Relaxed structures: Cmcm Gd3NbO7(100) on R-3m LaSb5O12(10-14)

1 cell of Gd3NbO7(100) on 1 of LaSb5O12(10-14), with [001] along [1-210]; the film is strained by −3.0% and −4.8% in the plane and +5.6% along its normal. The learned potential PET-MAD placed the film on the substrate, for up to three pairs of terminations. DFT then relaxed up to 6 Å on each side of the interface, with the rest of the substrate held and the rest of the film rigid, and the same atoms of each slab alone.

The interface (30 Gd, 6 La, 10 Nb, 142 O and 30 Sb atoms), relaxed in r2SCAN+rVV10:
218
Lattice="7.285 0 0 0 10.0328 0 0 0 53.76" pbc="T T F"
O 6.77 6.853 6.597
Sb 1.395 6.345 6.881
O 0.045 0.133 7.499
Sb 0.007 2.056 7.566
O 6.149 7.578 7.683
O 1.693 7.929 7.931
O 1.347 5.138 8.47
O 5.78 2.18 8.829
Sb 0.101 8.704 8.796
O 1.456 2.24 8.872
O 5.606 5.07 8.868
La 3.761 3.837 9.077
O 3.626 1.197 9.831
Sb 7.187 5.265 9.976
O 5.926 9.453 9.968
O 1.364 9.505 10.104
O 0.037 7.252 10.182
Sb 5.441 1.246 10.566
Sb 1.82 1.316 10.606
O 3.579 5.37 10.971
Sb 3.642 7.369 10.972
O 4.994 3.119 11.156
O 2.269 3.16 11.157
O 7.256 1.448 11.318
O 5.054 0.375 12.303
O 5.095 7.429 12.303
O 2.218 7.477 12.331
La 0.008 8.916 12.284
O 2.187 0.461 12.361
Sb 3.637 3.921 12.354
O 0 6.421 13.303
O 2.272 4.724 13.507
O 5.013 4.724 13.507
Sb 3.642 0.519 13.711
O 3.642 2.501 13.709
Sb 1.821 6.568 14.052
Sb 5.464 6.568 14.052
O 0 0.602 14.395
Sb 0 2.583 14.393
O 1.371 8.411 14.597
O 5.914 8.411 14.597
O 3.642 6.715 14.801
O 1.438 2.691 15.752
O 5.847 2.691 15.752
La 3.642 4.196 15.771
O 1.438 5.702 15.79
O 5.847 5.702 15.79
Sb 0 9.213 15.771
O 3.642 1.678 16.742
O 1.371 10.014 16.945
O 5.914 10.014 16.945
Sb 0 5.809 17.149
O 0 7.791 17.148
Sb 1.821 1.825 17.49
Sb 5.464 1.825 17.49
O 3.642 5.891 17.833
Sb 3.642 7.873 17.832
O 2.272 3.668 18.035
O 5.013 3.668 18.035
O 0 1.972 18.239
O 2.204 0.959 19.228
O 5.081 0.959 19.228
Sb 3.642 4.47 19.209
O 2.204 7.98 19.191
O 5.081 7.98 19.191
La 0 9.486 19.209
O 0 6.968 20.18
O 2.272 5.271 20.383
O 5.013 5.271 20.383
Sb 3.642 1.066 20.587
O 3.642 3.048 20.586
Sb 1.821 7.114 20.928
Sb 5.464 7.114 20.928
O 0 1.149 21.271
Sb 0 3.13 21.27
O 1.371 8.958 21.474
O 5.914 8.958 21.474
O 3.642 7.261 21.677
O 5.815 3.256 22.573
Sb 7.283 9.755 22.64
O 1.36 3.257 22.724
La 3.573 4.764 22.667
O 1.406 6.246 22.654
O 5.816 6.206 22.658
O 3.61 2.264 23.599
O 5.903 0.549 23.753
O 1.317 0.514 23.877
Sb 7.242 6.314 24.001
O 7.169 8.298 23.989
Sb 5.486 2.397 24.286
Sb 1.831 2.33 24.442
O 4.988 4.228 24.84
O 3.381 6.436 24.811
Sb 3.112 8.409 25.022
O 2.251 4.165 25.116
O 0.006 2.543 25.209
O 5.057 1.553 25.932
Sb 3.744 5.019 26.137
La 6.885 9.787 26.083
O 2.203 1.53 26.242
O 1.575 8.337 26.265
O 4.575 8.545 26.379
O 5.363 5.927 26.83
Sb 3.857 1.602 27.528
O 3.338 3.59 27.545
O 3.034 6.103 27.663
Gd 0.822 2.894 27.787
Sb 4.702 7.331 28.027
O 0.327 5.027 28.052
O 6.91 0.953 28.182
Gd 1.127 7.141 28.212
O 6.371 8.314 28.271
O 3.331 8.457 28.793
O 2.255 1.254 28.913
Gd 3.121 4.663 29.717
O 4.881 6.354 29.759
O 1.101 9.012 29.848
Nb 6.629 9.96 29.842
O 4.744 0.397 29.923
O 5.015 3.493 29.874
O 1.238 3.433 29.974
Nb 2.866 9.9 30.076
Gd 6.762 4.871 30.184
O 1.498 6.231 30.186
O 7.025 1.183 31.13
O 6.264 8.651 31.271
O 2.857 1.104 31.611
Gd 4.917 2.169 31.634
O 3.081 8.69 31.638
Gd 1.028 7.649 31.806
Gd 4.736 7.209 32.045
Gd 1.272 2.615 32.066
O 3.336 3.788 32.231
O 6.773 6.102 32.245
O 6.496 3.595 32.31
O 2.613 6.334 32.774
Gd 3.01 9.902 33.611
O 4.83 1.246 33.828
Nb 3.03 4.896 33.847
O 4.842 8.483 33.849
O 1.172 1.263 33.85
O 1.223 4.138 33.863
Nb 6.671 4.861 33.855
O 4.852 5.582 33.86
O 1.16 8.579 33.911
Gd 6.64 9.906 34.212
O 6.319 3.552 35.191
O 7.004 6.167 35.226
O 3.199 3.617 35.446
O 2.846 6.119 35.458
Gd 1.133 2.561 35.672
Gd 4.911 7.182 35.673
Gd 4.776 2.166 35.97
Gd 1.267 7.57 35.973
O 6.843 1.107 36.194
O 6.486 8.638 36.188
O 2.679 1.172 36.445
O 3.364 8.583 36.427
Gd 3.025 4.864 37.451
O 4.848 0.59 37.783
O 4.849 3.44 37.781
O 1.197 3.542 37.785
O 4.841 6.196 37.785
O 1.206 6.298 37.789
O 1.203 9.151 37.782
Nb 3.026 9.889 37.766
Nb 6.669 9.888 37.797
Gd 6.668 4.875 38.121
O 7.004 1.151 39.149
O 6.319 8.568 39.114
O 2.846 1.102 39.381
O 3.199 8.633 39.369
Gd 4.911 2.166 39.596
Gd 1.133 7.577 39.595
Gd 1.267 2.554 39.896
Gd 4.776 7.182 39.893
O 6.486 3.622 40.111
O 6.843 6.124 40.117
O 3.364 3.567 40.35
O 2.679 6.189 40.368
Gd 3.025 9.88 41.374
O 4.841 1.18 41.708
O 1.206 1.281 41.712
O 1.203 4.135 41.705
Nb 3.026 4.872 41.689
Nb 6.669 4.871 41.721
O 4.848 5.606 41.706
O 4.849 8.457 41.704
O 1.197 8.558 41.708
Gd 6.668 9.891 42.044
O 6.238 3.486 42.866
O 2.76 6.114 43.231
O 3.253 3.578 43.287
O 6.967 6 43.368
Gd 1.114 2.478 43.462
Gd 4.841 7.198 43.493
O 2.78 0.812 43.686
Gd 4.8 2.061 43.703
Gd 1.303 7.623 43.901
O 6.516 8.564 43.927
O 6.841 1.037 43.997
O 3.351 8.459 44.682
O 0.935 3.808 45.144
Gd 2.978 4.563 45.245
O 4.76 0.613 45.382
Gd 6.749 5.162 45.528
O 4.649 6.07 45.461
Nb 2.716 0.31 45.554
O 1.121 9.256 45.616
Nb 6.508 9.697 45.699
O 5.148 3.525 45.925
O 1.689 6.343 45.949
O 2.761 2.117 46.115
Gd 3.569 7.583 46.606
O 5.763 8.273 46.583
O 6.685 0.92 47.101
Gd 4.785 1.855 47.151
O 3.345 9.702 47.264

The strained slab of Cmcm Gd3NbO7(100) alone (30 Gd, 10 Nb and 70 O atoms), relaxed in r2SCAN+rVV10:
110
Lattice="7.285 0 0 0 10.0328 0 0 0 32" pbc="T T F"
Gd 1.1 7.95 6.541
O 6.977 10.009 6.451
O 3.032 8.851 6.613
Gd 7.164 2.19 7.036
O 2.116 1.487 7.089
O 5.297 3.47 7.707
O 6.376 7.646 7.726
O 1.486 6.287 7.827
Nb 2.857 0.086 8.011
O 4.769 0.52 8.051
Gd 3.112 4.593 8.135
O 0.976 3.696 8.182
Nb 6.351 9.472 8.209
O 1.111 9.187 8.356
Gd 6.612 5.249 8.494
O 4.535 5.991 8.65
O 6.98 1.329 8.986
O 2.858 1.233 9.746
O 3.223 8.791 9.734
Gd 4.934 2.173 9.807
Gd 1.176 7.727 10.063
O 6.397 9.007 10.108
Gd 1.186 2.603 10.206
O 3.293 3.804 10.336
Gd 4.75 7.319 10.353
O 6.404 3.721 10.45
O 6.892 6.223 10.515
O 2.619 6.319 10.948
Gd 3.019 10.01 11.701
O 4.878 1.325 11.938
O 1.109 1.298 11.989
O 1.223 4.125 12.021
Nb 3.033 4.891 12.044
O 4.852 5.581 12.042
Nb 6.675 4.856 12.06
O 1.248 8.605 12.113
O 4.709 8.572 12.201
Gd 6.626 9.858 12.358
O 6.324 3.543 13.384
O 7.008 6.158 13.418
O 3.203 3.608 13.639
O 2.85 6.11 13.651
Gd 1.138 2.553 13.865
Gd 4.915 7.174 13.866
Gd 4.78 2.157 14.163
Gd 1.271 7.562 14.166
O 6.847 1.099 14.386
O 6.49 8.629 14.38
O 2.683 1.164 14.637
O 3.369 8.575 14.619
Gd 3.029 4.855 15.644
O 4.852 0.581 15.976
O 4.853 3.432 15.974
O 1.201 3.533 15.977
O 4.845 6.188 15.978
O 1.21 6.289 15.981
O 1.207 9.142 15.975
Nb 3.03 9.88 15.959
Nb 6.673 9.879 15.99
Gd 6.672 4.866 16.314
O 7.008 1.142 17.341
O 6.324 8.56 17.307
O 2.85 1.094 17.574
O 3.203 8.625 17.562
Gd 4.915 2.157 17.788
Gd 1.138 7.569 17.788
Gd 1.271 2.545 18.089
Gd 4.78 7.173 18.086
O 6.49 3.613 18.303
O 6.847 6.115 18.309
O 3.369 3.558 18.542
O 2.683 6.18 18.56
Gd 3.029 9.871 19.567
O 4.845 1.171 19.901
O 1.21 1.273 19.904
O 1.207 4.126 19.898
Nb 3.03 4.864 19.882
Nb 6.673 4.863 19.913
O 4.852 5.597 19.899
O 4.853 8.448 19.897
O 1.201 8.55 19.901
Gd 6.672 9.883 20.237
O 6.242 3.477 21.059
O 2.764 6.105 21.423
O 3.257 3.57 21.479
O 6.971 5.992 21.561
Gd 1.118 2.47 21.655
Gd 4.845 7.19 21.686
O 2.784 0.803 21.879
Gd 4.804 2.053 21.895
Gd 1.307 7.614 22.094
O 6.52 8.556 22.12
O 6.845 1.029 22.19
O 3.355 8.45 22.875
O 0.939 3.8 23.337
Gd 2.982 4.555 23.438
O 4.764 0.604 23.575
Nb 2.72 0.301 23.746
Gd 6.753 5.154 23.721
O 4.653 6.062 23.654
O 1.126 9.247 23.808
Nb 6.513 9.688 23.891
O 5.152 3.516 24.117
O 1.693 6.334 24.142
O 2.765 2.108 24.307
Gd 3.573 7.575 24.799
O 5.767 8.264 24.775
O 6.689 0.911 25.293
Gd 4.789 1.847 25.343
O 3.349 9.694 25.456

The interface (30 Gd, 6 La, 10 Nb, 142 O and 30 Sb atoms), relaxed in r2SCAN+rVV10:
218
Lattice="7.285 0 0 0 10.0328 0 0 0 53.76" pbc="T T F"
O 6.77 6.853 6.683
Sb 1.395 6.345 6.966
O 0.045 0.133 7.584
Sb 0.007 2.056 7.652
O 6.149 7.578 7.769
O 1.693 7.929 8.017
O 1.347 5.138 8.555
O 5.78 2.18 8.914
Sb 0.101 8.704 8.882
O 1.456 2.24 8.958
O 5.606 5.07 8.953
La 3.761 3.837 9.163
O 3.626 1.197 9.917
Sb 7.187 5.265 10.062
O 5.926 9.453 10.053
O 1.364 9.505 10.19
O 0.037 7.252 10.268
Sb 5.441 1.246 10.652
Sb 1.82 1.316 10.691
O 3.579 5.37 11.057
Sb 3.642 7.369 11.058
O 4.994 3.119 11.241
O 2.269 3.16 11.243
O 7.256 1.448 11.404
O 5.054 0.375 12.389
O 2.187 0.461 12.447
Sb 3.637 3.921 12.44
O 5.095 7.429 12.389
O 2.218 7.477 12.417
La 0.008 8.916 12.37
O 0 6.421 13.389
O 2.272 4.724 13.592
O 5.013 4.724 13.592
Sb 3.642 0.519 13.796
O 3.642 2.501 13.795
Sb 1.821 6.568 14.138
Sb 5.464 6.568 14.138
O 0 0.602 14.48
Sb 0 2.583 14.479
O 1.371 8.411 14.683
O 5.914 8.411 14.683
O 3.642 6.715 14.886
O 1.438 2.691 15.838
O 5.847 2.691 15.838
La 3.642 4.196 15.857
O 1.438 5.702 15.875
O 5.847 5.702 15.875
Sb 0 9.213 15.857
O 3.642 1.678 16.827
O 1.371 10.014 17.031
O 5.914 10.014 17.031
Sb 0 5.809 17.234
O 0 7.791 17.233
Sb 1.821 1.825 17.576
Sb 5.464 1.825 17.576
O 3.642 5.891 17.919
Sb 3.642 7.873 17.917
O 2.272 3.668 18.121
O 5.013 3.668 18.121
O 0 1.972 18.325
O 2.204 0.959 19.314
O 5.081 0.959 19.314
Sb 3.642 4.47 19.295
O 2.204 7.98 19.276
O 5.081 7.98 19.276
La 0 9.486 19.295
O 0 6.968 20.265
O 2.272 5.271 20.469
O 5.013 5.271 20.469
Sb 3.642 1.066 20.673
O 3.642 3.048 20.671
Sb 1.821 7.114 21.014
Sb 5.464 7.114 21.014
O 0 1.149 21.357
Sb 0 3.13 21.355
O 1.371 8.958 21.559
O 5.914 8.958 21.559
O 3.642 7.261 21.763
O 1.505 3.198 22.624
La 3.674 4.769 22.743
O 1.459 6.211 22.74
Sb 0.012 9.751 22.721
O 5.953 3.307 22.848
O 5.866 6.257 22.751
O 3.744 2.211 23.7
O 1.416 0.533 23.824
O 5.999 0.514 23.97
Sb 0.037 6.327 24.102
O 0.097 8.306 24.07
Sb 1.855 2.359 24.359
Sb 5.51 2.334 24.534
O 2.423 4.157 24.826
O 3.843 6.306 24.896
Sb 4.083 8.273 24.99
O 0.054 2.53 25.271
O 5.171 4.066 25.494
O 2.256 1.563 26.053
La 0.288 9.845 26.134
O 2.563 8.695 26.158
O 5.19 1.42 26.338
Sb 3.518 4.915 26.31
O 5.677 8.01 26.283
O 1.932 5.622 26.994
Sb 3.539 1.464 27.527
O 3.878 3.417 27.658
Gd 6.308 3.245 27.781
O 4.305 6.017 27.836
O 6.904 5.496 27.924
Sb 5.918 7.167 28.132
Gd 2.401 7.489 28.095
O 0.39 1.139 28.192
O 0.227 8.386 28.208
O 4.45 8.505 28.62
O 5.12 1.429 29.197
Nb 0.525 0.118 29.789
O 2.309 9.403 29.794
O 5.99 3.816 29.871
O 2.312 6.541 30.034
Nb 4.278 9.947 30.038
O 5.905 6.665 30.052
O 2.316 3.847 30.181
Gd 0.534 5.132 30.288
Gd 4.08 5.094 30.272
O 6.129 9.44 30.295
O 0.685 1.581 30.858
O 3.908 1.234 31.507
Gd 5.934 2.346 31.628
O 4.213 8.882 31.677
Gd 2.258 7.838 31.874
O 0.551 9.19 31.947
Gd 6.108 7.709 32.049
Gd 2.297 2.73 32.055
O 0.222 3.802 32.31
O 0.659 6.32 32.282
O 4.419 3.808 32.374
O 3.884 6.303 32.412
Gd 4.115 0.104 33.654
O 5.973 1.443 33.778
O 2.318 4.355 33.837
O 2.265 1.429 33.861
Nb 0.459 5.026 33.874
Nb 4.139 5.087 33.862
O 5.95 5.793 33.871
O 2.424 8.7 33.989
O 5.867 8.718 33.968
Gd 0.494 10.015 34.147
O 0.147 3.712 35.198
O 0.833 6.327 35.233
O 4.312 3.777 35.453
O 3.959 6.279 35.465
Gd 2.247 2.721 35.679
Gd 6.024 7.343 35.68
Gd 5.889 2.326 35.977
Gd 2.38 7.731 35.98
O 0.671 1.268 36.201
O 0.314 8.798 36.195
O 4.478 8.743 36.434
O 3.792 1.333 36.452
Gd 4.138 5.024 37.458
Nb 0.497 0.015 37.805
Nb 4.139 0.016 37.773
O 5.96 0.75 37.791
O 5.962 3.601 37.788
O 2.311 3.702 37.792
O 5.954 6.356 37.792
O 2.319 6.458 37.796
O 2.316 9.311 37.789
Gd 0.496 5.035 38.128
O 0.147 8.729 39.121
O 0.833 1.311 39.156
O 3.959 1.262 39.388
O 4.312 8.794 39.377
Gd 6.024 2.326 39.603
Gd 2.247 7.738 39.602
Gd 2.38 2.714 39.903
Gd 5.889 7.342 39.9
O 0.314 3.782 40.118
O 0.671 6.284 40.124
O 4.478 3.727 40.357
O 3.792 6.349 40.375
Gd 4.138 0.008 41.382
O 5.954 1.34 41.715
O 2.319 1.442 41.719
O 2.316 4.295 41.712
Nb 0.497 5.031 41.728
Nb 4.139 5.033 41.697
O 5.96 5.766 41.714
O 5.962 8.617 41.711
O 2.311 8.718 41.715
Gd 0.496 0.019 42.051
O 0.095 3.795 43.146
O 0.895 6.268 43.147
O 4.412 3.787 43.266
O 3.864 6.276 43.271
Gd 2.322 2.621 43.553
Gd 5.948 7.443 43.553
Gd 5.85 2.211 43.786
Gd 2.424 7.852 43.787
O 0.642 1.255 43.999
O 0.344 8.807 44.006
O 3.838 1.28 44.282
O 4.435 8.795 44.267
Gd 0.495 5.034 45.1
Gd 4.137 5.028 45.15
O 2.287 3.859 45.318
O 5.984 6.205 45.318
O 5.962 0.709 45.593
O 2.313 9.352 45.593
Nb 0.494 0.012 45.703
Nb 4.136 0.019 45.846
O 5.986 3.584 45.757
O 2.293 6.477 45.758
O 0.742 1.385 46.961
O 0.254 8.687 46.975
O 4.091 1.384 47.184
Gd 6.047 2.167 47.237
Gd 2.236 7.894 47.238
O 4.186 8.68 47.183

The strained slab of Cmcm Gd3NbO7(100) alone (30 Gd, 10 Nb and 70 O atoms), relaxed in r2SCAN+rVV10:
110
Lattice="7.285 0 0 0 10.0328 0 0 0 32" pbc="T T F"
Gd 6.012 2.07 6.457
Gd 2.542 7.783 6.456
O 0.716 1.293 6.58
O 0.56 8.583 6.553
O 4.012 1.271 6.759
O 4.54 8.582 6.759
Nb 0.633 9.941 7.896
O 6.068 3.484 7.976
O 2.475 6.363 7.971
Nb 4.276 9.943 8.028
O 6.094 0.608 8.12
O 2.458 9.244 8.119
O 2.476 3.701 8.402
O 6.066 6.142 8.396
Gd 0.63 4.923 8.572
Gd 4.271 4.922 8.657
O 0.936 1.13 9.506
O 0.32 8.692 9.466
O 4.109 1.133 9.725
O 4.437 8.716 9.725
Gd 2.349 7.755 9.95
Gd 6.196 2.093 9.955
Gd 2.446 2.515 10.237
Gd 6.095 7.33 10.23
O 0.357 3.69 10.493
O 0.903 6.16 10.495
O 4.663 3.692 10.628
O 3.882 6.159 10.624
Gd 4.274 9.936 11.72
O 6.092 1.277 12.049
O 2.459 4.188 12.037
O 6.086 5.671 12.038
O 2.447 8.566 12.046
O 2.476 1.269 12.12
Nb 0.63 4.928 12.063
Nb 4.274 4.927 12.068
O 6.082 8.578 12.109
Gd 0.632 9.945 12.382
O 0.284 3.608 13.387
O 0.969 6.223 13.422
O 4.449 3.673 13.643
O 4.095 6.175 13.655
Gd 2.383 2.617 13.868
Gd 6.16 7.238 13.869
Gd 6.026 2.222 14.167
Gd 2.516 7.627 14.169
O 0.808 1.163 14.39
O 0.451 8.694 14.384
O 3.929 1.228 14.641
O 4.614 8.639 14.623
Gd 4.275 4.92 15.648
O 6.097 0.646 15.98
O 6.099 3.497 15.977
O 2.447 3.598 15.981
O 6.09 6.252 15.982
O 2.455 6.354 15.985
O 2.453 9.207 15.979
Nb 0.634 9.944 15.994
Nb 4.275 9.945 15.963
Gd 0.633 4.931 16.318
O 0.969 1.207 17.345
O 0.284 8.624 17.311
O 4.095 1.158 17.578
O 4.449 8.69 17.566
Gd 6.16 2.222 17.792
Gd 2.383 7.633 17.792
Gd 2.516 2.61 18.092
Gd 6.026 7.238 18.09
O 0.451 3.678 18.307
O 0.808 6.18 18.313
O 4.614 3.623 18.546
O 3.929 6.245 18.564
Gd 4.275 9.936 19.571
O 6.09 1.236 19.905
O 2.455 1.337 19.908
O 2.453 4.191 19.902
Nb 0.634 4.927 19.917
Nb 4.275 4.928 19.886
O 6.097 5.662 19.903
O 6.099 8.513 19.901
O 2.447 8.614 19.904
Gd 0.633 9.947 20.241
O 0.231 3.691 21.335
O 1.031 6.164 21.336
O 4.549 3.683 21.455
O 4.001 6.172 21.46
Gd 2.459 2.517 21.742
Gd 6.085 7.339 21.742
Gd 5.986 2.107 21.976
Gd 2.561 7.748 21.976
O 0.779 1.151 22.189
O 0.481 8.703 22.195
O 3.974 1.176 22.471
O 4.571 8.691 22.456
Gd 0.631 4.929 23.289
Gd 4.274 4.924 23.34
O 2.424 3.755 23.507
O 6.121 6.101 23.507
O 6.098 0.605 23.783
O 2.449 9.248 23.782
O 6.122 3.48 23.946
O 2.429 6.373 23.947
Nb 0.63 9.941 23.892
Nb 4.272 9.948 24.036
O 0.879 1.281 25.15
O 0.391 8.583 25.164
O 4.227 1.28 25.374
Gd 6.184 2.063 25.427
Gd 2.372 7.789 25.427
O 4.322 8.576 25.373

The interface (30 Gd, 6 La, 10 Nb, 142 O and 30 Sb atoms), relaxed in r2SCAN+rVV10:
218
Lattice="7.285 0 0 0 10.0328 0 0 0 56" pbc="T T F"
O 6.77 6.853 7.498
Sb 1.395 6.345 7.781
O 0.045 0.133 8.399
Sb 0.007 2.056 8.467
O 6.149 7.578 8.583
O 1.693 7.929 8.832
O 1.347 5.138 9.37
O 5.78 2.18 9.729
Sb 0.101 8.704 9.696
O 1.456 2.24 9.773
O 5.606 5.07 9.768
La 3.761 3.837 9.978
O 3.626 1.197 10.732
Sb 7.187 5.265 10.877
O 5.926 9.453 10.868
O 1.364 9.505 11.005
O 0.037 7.252 11.082
Sb 5.441 1.246 11.467
Sb 1.82 1.316 11.506
O 3.579 5.37 11.872
Sb 3.642 7.369 11.872
O 4.994 3.119 12.056
O 2.269 3.16 12.058
O 7.256 1.448 12.219
O 5.054 0.375 13.203
O 5.095 7.429 13.204
O 2.218 7.477 13.232
La 0.008 8.916 13.184
O 2.187 0.461 13.261
Sb 3.637 3.921 13.254
O 0 6.421 14.204
O 2.272 4.724 14.407
O 5.013 4.724 14.407
Sb 3.642 0.519 14.611
O 3.642 2.501 14.61
Sb 1.821 6.568 14.952
Sb 5.464 6.568 14.952
O 0 0.602 15.295
Sb 0 2.583 15.294
O 1.371 8.411 15.497
O 5.914 8.411 15.497
O 3.642 6.715 15.701
O 1.438 2.691 16.653
O 5.847 2.691 16.653
La 3.642 4.196 16.672
O 1.438 5.702 16.69
O 5.847 5.702 16.69
Sb 0 9.213 16.672
O 3.642 1.678 17.642
O 1.371 10.014 17.846
O 5.914 10.014 17.846
Sb 0 5.809 18.049
O 0 7.791 18.048
Sb 1.821 1.825 18.391
Sb 5.464 1.825 18.391
O 3.642 5.891 18.733
Sb 3.642 7.873 18.732
O 2.272 3.668 18.936
O 5.013 3.668 18.936
O 0 1.972 19.139
O 2.204 0.959 20.128
O 5.081 0.959 20.128
Sb 3.642 4.47 20.11
O 2.204 7.98 20.091
O 5.081 7.98 20.091
La 0 9.486 20.11
O 0 6.968 21.08
O 2.272 5.271 21.284
O 5.013 5.271 21.284
Sb 3.642 1.066 21.488
O 3.642 3.048 21.486
Sb 1.821 7.114 21.829
Sb 5.464 7.114 21.829
O 0 1.149 22.172
Sb 0 3.13 22.17
O 1.371 8.958 22.374
O 5.914 8.958 22.374
O 3.642 7.261 22.578
O 1.517 3.18 23.431
Sb 0.009 9.751 23.535
La 3.67 4.766 23.556
O 1.448 6.214 23.556
O 5.852 6.256 23.571
O 5.976 3.332 23.676
O 3.78 2.199 24.489
O 1.436 0.514 24.623
O 6.002 0.528 24.777
Sb 0.022 6.341 24.912
O 0.057 8.312 24.89
Sb 1.896 2.328 25.16
Sb 5.536 2.349 25.351
O 2.474 4.116 25.622
O 3.766 6.297 25.762
Sb 3.921 8.276 25.856
O 0.1 2.5 26.084
O 5.204 4.075 26.318
O 2.354 1.479 26.832
La 0.226 9.911 26.943
O 2.35 8.57 27.002
Sb 3.538 4.862 27.148
O 5.503 8.142 27.128
O 5.224 1.439 27.158
O 1.871 5.266 27.895
Sb 3.556 1.469 28.354
O 3.934 3.39 28.521
O 4.235 6.035 28.628
Gd 6.391 3.077 28.696
Gd 1.904 7.269 28.816
O 7.074 6.058 28.88
O 0.56 1.293 28.965
Sb 5.667 7.389 29.019
O 7.253 8.677 29.041
O 4.112 8.562 29.43
O 5.422 1.292 29.922
Nb 0.266 0.216 30.556
O 5.861 3.909 30.634
O 2.056 9.535 30.669
Nb 4.112 10.027 30.84
O 2.098 6.656 30.863
O 5.589 6.737 30.908
O 1.95 3.99 30.973
Gd 3.833 5.141 31.016
O 5.908 9.353 31.15
Gd 0.268 5.322 31.173
O 0.376 1.634 31.744
O 3.59 1.588 31.73
Gd 5.64 2.434 32.412
O 3.994 9.255 32.64
Gd 2.131 8.003 32.657
Gd 2.042 2.81 32.799
O 0.334 9.242 32.759
Gd 5.803 7.807 32.883
O 4.11 3.91 33.045
O 3.764 6.444 33.128
O 0.517 6.457 33.24
O 7.188 3.9 33.251
O 2.09 1.526 34.639
O 5.756 1.536 34.578
O 2.079 4.439 34.637
Nb 3.922 5.171 34.642
Gd 0.293 0.117 34.727
Nb 0.256 5.14 34.683
O 5.749 5.872 34.703
O 2.114 8.804 34.826
O 5.756 8.817 34.82
Gd 3.923 0.115 34.981
O 4.257 3.832 36.043
O 3.572 6.447 36.008
O 0.098 3.881 36.275
O 0.451 6.382 36.263
Gd 2.163 2.817 36.49
Gd 5.671 7.438 36.489
Gd 5.804 2.429 36.79
Gd 2.029 7.834 36.787
O 3.739 1.361 37.005
O 4.096 8.892 37.011
O 0.617 1.416 37.244
O 7.217 8.827 37.262
Gd 0.278 5.136 38.269
Nb 0.278 0.111 38.584
Nb 3.921 0.112 38.615
O 5.741 0.849 38.599
O 5.743 3.702 38.606
O 2.093 3.803 38.602
O 5.735 6.457 38.602
O 2.102 6.559 38.598
O 2.1 9.41 38.6
Gd 3.921 5.124 38.938
O 3.572 1.431 39.931
O 4.257 8.849 39.966
O 0.451 1.366 40.187
O 0.098 8.897 40.198
Gd 5.671 2.422 40.412
Gd 2.163 7.833 40.413
Gd 2.029 2.817 40.71
Gd 5.804 7.445 40.713
O 4.096 3.876 40.934
O 3.739 6.378 40.928
O 7.217 3.811 41.185
O 0.617 6.432 41.167
Gd 0.278 0.119 42.192
O 5.735 1.441 42.525
O 2.102 1.543 42.521
O 2.1 4.394 42.524
Nb 0.278 5.127 42.507
Nb 3.921 5.128 42.538
O 5.741 5.865 42.522
O 5.743 8.718 42.529
O 2.093 8.82 42.526
Gd 3.921 0.108 42.861
O 4.355 3.783 43.756
O 3.56 6.369 43.975
O 0.061 3.869 44.073
O 0.509 6.394 44.092
Gd 2.237 2.856 44.348
Gd 5.676 7.421 44.298
Gd 2.038 7.866 44.57
Gd 5.806 2.422 44.656
O 3.805 1.339 44.808
O 4.093 8.889 44.821
O 7.188 9.05 44.875
O 0.661 1.67 45.503
O 2.272 4.159 46.011
Gd 0.274 5.127 45.991
O 5.821 6.454 46.2
O 2.044 9.407 46.258
Nb 0.195 0.104 46.36
Nb 3.941 0.075 46.468
O 5.709 3.721 46.486
Gd 3.91 5.434 46.637
O 5.71 0.919 46.66
O 1.891 6.722 46.717
O 3.254 1.389 47.607
O 4.073 8.733 47.761
Gd 4.809 2.769 48.146
Gd 2.036 8.223 48.121
O 0.324 9.516 48.147
O 4.014 4.57 48.579
